Relaxed surfaces of MgCd2O3 (Cmc21)

Miller indices refer to the conventional cell with roughly a = 10.7 Å, b = 6.1 Å, c = 5.6 Å. A slab's termination, or an adsorbate's site, needn't be the most stable one. Unless it was free, the lattice is the bulk crystal's, which may come from another functional.

A (100) slab (8 Cd, 4 Mg and 12 O atoms), relaxed in r2SCAN:
24
Lattice="5.4435 0 0 0 6.0853 0 0 0 23.0961" pbc="T T F"
O 3.3 1.946 7.278
O 0.579 4.139 7.278
Cd 5.408 2.123 7.379
Cd 2.686 3.963 7.379
O 0.786 0.833 8.915
Mg 2.745 0.972 8.867
Mg 0.023 5.114 8.867
O 3.508 5.253 8.915
O 3.287 1.949 10.511
O 0.565 4.136 10.511
Cd 0.079 1.994 10.652
Cd 2.801 4.091 10.652
Cd 2.801 1.049 12.444
Cd 0.079 5.037 12.444
O 0.565 1.093 12.585
O 3.287 4.992 12.585
Mg 0.023 2.071 14.229
O 3.508 2.21 14.181
O 0.786 3.875 14.181
Mg 2.745 4.014 14.229
Cd 2.686 0.92 15.717
Cd 5.408 5.165 15.717
O 0.579 1.096 15.818
O 3.3 4.989 15.818

A (110) slab (8 Cd, 4 Mg and 12 O atoms), relaxed in r2SCAN with the first 8 atoms held:
24
Lattice="5.4435 0 0 0 6.0929 0 0 0 23.3067" pbc="T T F"
O 0.768 3.469 10.682
Mg 2.73 3.542 10.81
O 3.271 5.432 10.844
Cd 0.061 5.539 10.832
Cd 0.061 2.561 12.549
O 3.271 2.626 12.462
Cd 2.782 0.493 12.648
O 0.55 0.428 12.734
O 3.284 5.713 7.187
Cd 5.39 5.512 7.436
O 0.568 3.494 7.457
Cd 2.669 3.715 7.534
Cd 2.782 0.587 9.069
O 0.56 0.69 9.083
Mg 0.014 2.574 9.082
O 3.498 2.649 9.231
O 0.566 3.723 14.347
Cd 2.789 3.625 14.394
Mg 0.03 5.601 14.42
O 3.514 5.693 14.528
O 0.799 0.431 15.94
Mg 2.66 0.662 15.883
Cd 5.407 2.351 15.919
O 3.303 2.429 16.12

A (310) slab (16 Cd, 8 Mg and 24 O atoms), relaxed in r2SCAN:
48
Lattice="5.4435 0 0 0 10.5444 0 0 0 24.8533" pbc="T T F"
O 3.259 0.892 7.195
Cd 5.34 0.894 7.524
O 3.516 4.577 7.503
O 3.27 7.789 7.502
Mg 5.365 4.444 7.656
Cd 5.35 7.83 7.673
Cd 2.81 2.719 8.237
O 0.588 2.772 8.281
O 0.794 5.999 8.326
Mg 2.749 6.125 8.327
Cd 2.787 9.687 8.349
O 0.569 9.677 8.542
O 3.294 6.158 10.253
O 3.295 2.505 10.441
Cd 0.066 2.583 10.448
Cd 0.068 6.144 10.446
Mg 0.021 9.713 10.455
O 3.512 9.839 10.479
O 0.795 0.731 11.333
O 0.572 8.059 11.344
Mg 2.756 0.864 11.363
Cd 2.815 4.384 11.435
Cd 2.809 7.977 11.36
O 0.581 4.371 11.593
O 3.303 0.914 13.26
Cd 0.093 0.901 13.418
Mg 0.034 4.421 13.49
O 3.516 4.554 13.52
O 3.294 7.771 13.51
Cd 0.087 7.852 13.494
Cd 2.788 2.703 14.406
O 0.573 2.78 14.412
O 0.791 5.99 14.374
Mg 2.743 6.117 14.399
Cd 2.79 9.686 14.407
O 0.573 9.671 14.6
O 3.291 6.152 16.311
Cd 0.066 6.143 16.504
Mg 0.028 9.704 16.526
O 3.515 9.831 16.527
O 3.31 2.513 16.573
Cd 0.088 2.566 16.616
Mg 2.643 0.841 17.198
Cd 2.628 7.999 17.181
O 0.794 0.708 17.35
Cd 2.619 4.391 17.33
O 0.548 8.04 17.351
O 0.538 4.394 17.659

A (010) slab (16 Cd, 8 Mg and 24 O atoms), relaxed in r2SCAN:
48
Lattice="5.4435 0 0 0 10.5575 0 0 0 24.8878" pbc="T T F"
O 0.774 0 7.228
O 0.549 3.663 7.499
O 0.549 6.894 7.499
Mg 2.613 0 7.58
Cd 2.625 3.554 7.695
Cd 2.625 7.004 7.695
O 3.3 1.619 8.319
Cd 0.076 1.724 8.262
Cd 0.076 8.834 8.262
O 3.3 8.938 8.319
Mg 0.017 5.279 8.401
O 3.509 5.279 8.615
O 0.799 5.279 10.239
O 0.576 1.615 10.47
Cd 2.791 1.712 10.498
Mg 2.749 5.279 10.452
Cd 2.791 8.846 10.498
O 0.576 8.943 10.47
Mg 0.041 0 11.439
Cd 0.091 3.544 11.363
O 3.3 3.649 11.372
O 3.3 6.909 11.372
Cd 0.091 7.014 11.363
O 3.527 0 11.63
O 0.805 0 13.258
Mg 2.763 0 13.449
Cd 2.813 3.544 13.525
O 0.578 3.649 13.516
O 0.578 6.909 13.516
Cd 2.813 7.014 13.525
O 3.298 1.615 14.418
Cd 0.069 1.712 14.389
Mg 0.027 5.279 14.436
Cd 0.069 8.846 14.389
O 3.298 8.943 14.418
O 3.521 5.279 14.649
O 0.788 5.279 16.273
Mg 2.739 5.279 16.487
O 0.578 1.619 16.569
Cd 2.797 1.724 16.626
Cd 2.797 8.834 16.626
O 0.578 8.938 16.569
Cd 5.347 3.554 17.193
Cd 5.347 7.004 17.193
Mg 5.335 0 17.307
O 3.271 3.663 17.389
O 3.271 6.894 17.389
O 3.496 0 17.66
